Relaxed structures: MgS/Zn0.3125Cd0.6875S0.9375Se0.0625 on GaAs(001)

Each layer is strained to the substrate's lattice, and an alloy is one quasirandom cell.

A superlattice of the two layers (Cd15Mg24S46Se2Zn9), relaxed in r2SCAN:
96
Lattice="7.9917 0 0 0 7.9917 0 0 0 34.3821" pbc="T T T"
Mg 0.038 4.016 0.635
Mg 0.04 7.971 0.65
Mg 3.978 3.964 0.726
Mg 3.979 0.045 0.768
S 1.976 0.004 2.15
S 1.982 3.993 2.13
S 6.027 4.007 2.069
S 6.034 7.983 2.088
Mg 1.987 2.003 3.546
Mg 6.021 2.003 3.492
Mg 1.997 5.989 3.539
Mg 6.008 5.99 3.509
S 4.018 1.997 4.915
S 7.984 1.998 4.95
S 4.011 5.992 4.927
S 7.99 5.992 4.944
Mg 4.005 0.001 6.34
Mg 4.006 3.991 6.338
Mg 0.001 3.997 6.352
Mg 0 7.988 6.353
S 2.005 3.993 7.751
S 5.997 3.994 7.758
S 2.005 7.988 7.758
S 5.996 7.988 7.765
Mg 1.995 1.999 9.169
Mg 6.001 1.999 9.168
Mg 1.996 5.987 9.172
Mg 6 5.987 9.172
S 0 2 10.589
S 3.999 2.008 10.568
S 4 5.975 10.574
S 7.991 5.984 10.595
Mg 4.002 3.989 12.003
Mg 7.984 3.988 12.02
Mg 4.003 7.99 11.952
Mg 7.983 7.991 12.001
S 5.966 0.004 13.394
S 2.005 3.988 13.417
S 5.985 3.981 13.446
S 2.022 7.989 13.363
Mg 2.027 1.969 14.799
Mg 2.023 6.013 14.791
Mg 5.963 6.011 14.819
Mg 5.954 1.969 14.856
S 0.01 6.102 16.143
S 0.022 1.867 16.161
S 3.958 1.995 16.299
S 3.979 5.993 16.259
Cd 0.041 3.989 17.533
Zn 0.029 7.971 17.548
Zn 3.962 4.016 17.568
Zn 3.965 7.969 17.568
S 6.003 0.013 18.772
S 5.891 3.971 18.864
S 1.984 7.908 18.906
S 2.1 4.082 19.003
Zn 1.965 6.019 20.318
Cd 6.045 6.014 20.325
Cd 2.01 1.972 20.441
Cd 5.972 1.963 20.386
S 0.118 5.993 21.783
Se 3.901 6.014 21.816
S 7.959 2 21.949
S 4.019 2.008 21.979
Cd 7.971 4.052 23.44
Cd 7.965 7.936 23.43
Cd 4.018 0.01 23.503
Cd 4.021 4.016 23.514
S 1.98 0.003 24.959
S 1.978 3.999 24.991
S 6.011 4.126 25.095
S 5.998 7.879 25.064
Cd 2.013 1.984 26.502
Cd 5.963 1.992 26.504
Cd 2.018 6.014 26.511
Zn 5.966 6.022 26.502
S 7.871 6.112 27.866
S 0.002 1.888 28.002
S 4.101 5.995 27.963
S 3.974 2.005 28.1
Zn 3.992 4.04 29.319
Cd 7.987 4.041 29.31
Zn 3.985 7.955 29.309
Zn 7.966 7.958 29.304
S 5.983 0.003 30.566
S 1.976 7.87 30.603
S 5.876 3.987 30.676
S 2.103 4.114 30.715
Cd 2.019 1.964 32.087
Zn 1.969 6.022 32.071
Cd 6.027 6.024 32.144
Cd 5.968 1.96 32.169
S 0.137 6 33.56
Se 3.871 6.024 33.618
S 0.021 1.991 33.66
S 3.971 1.985 33.714
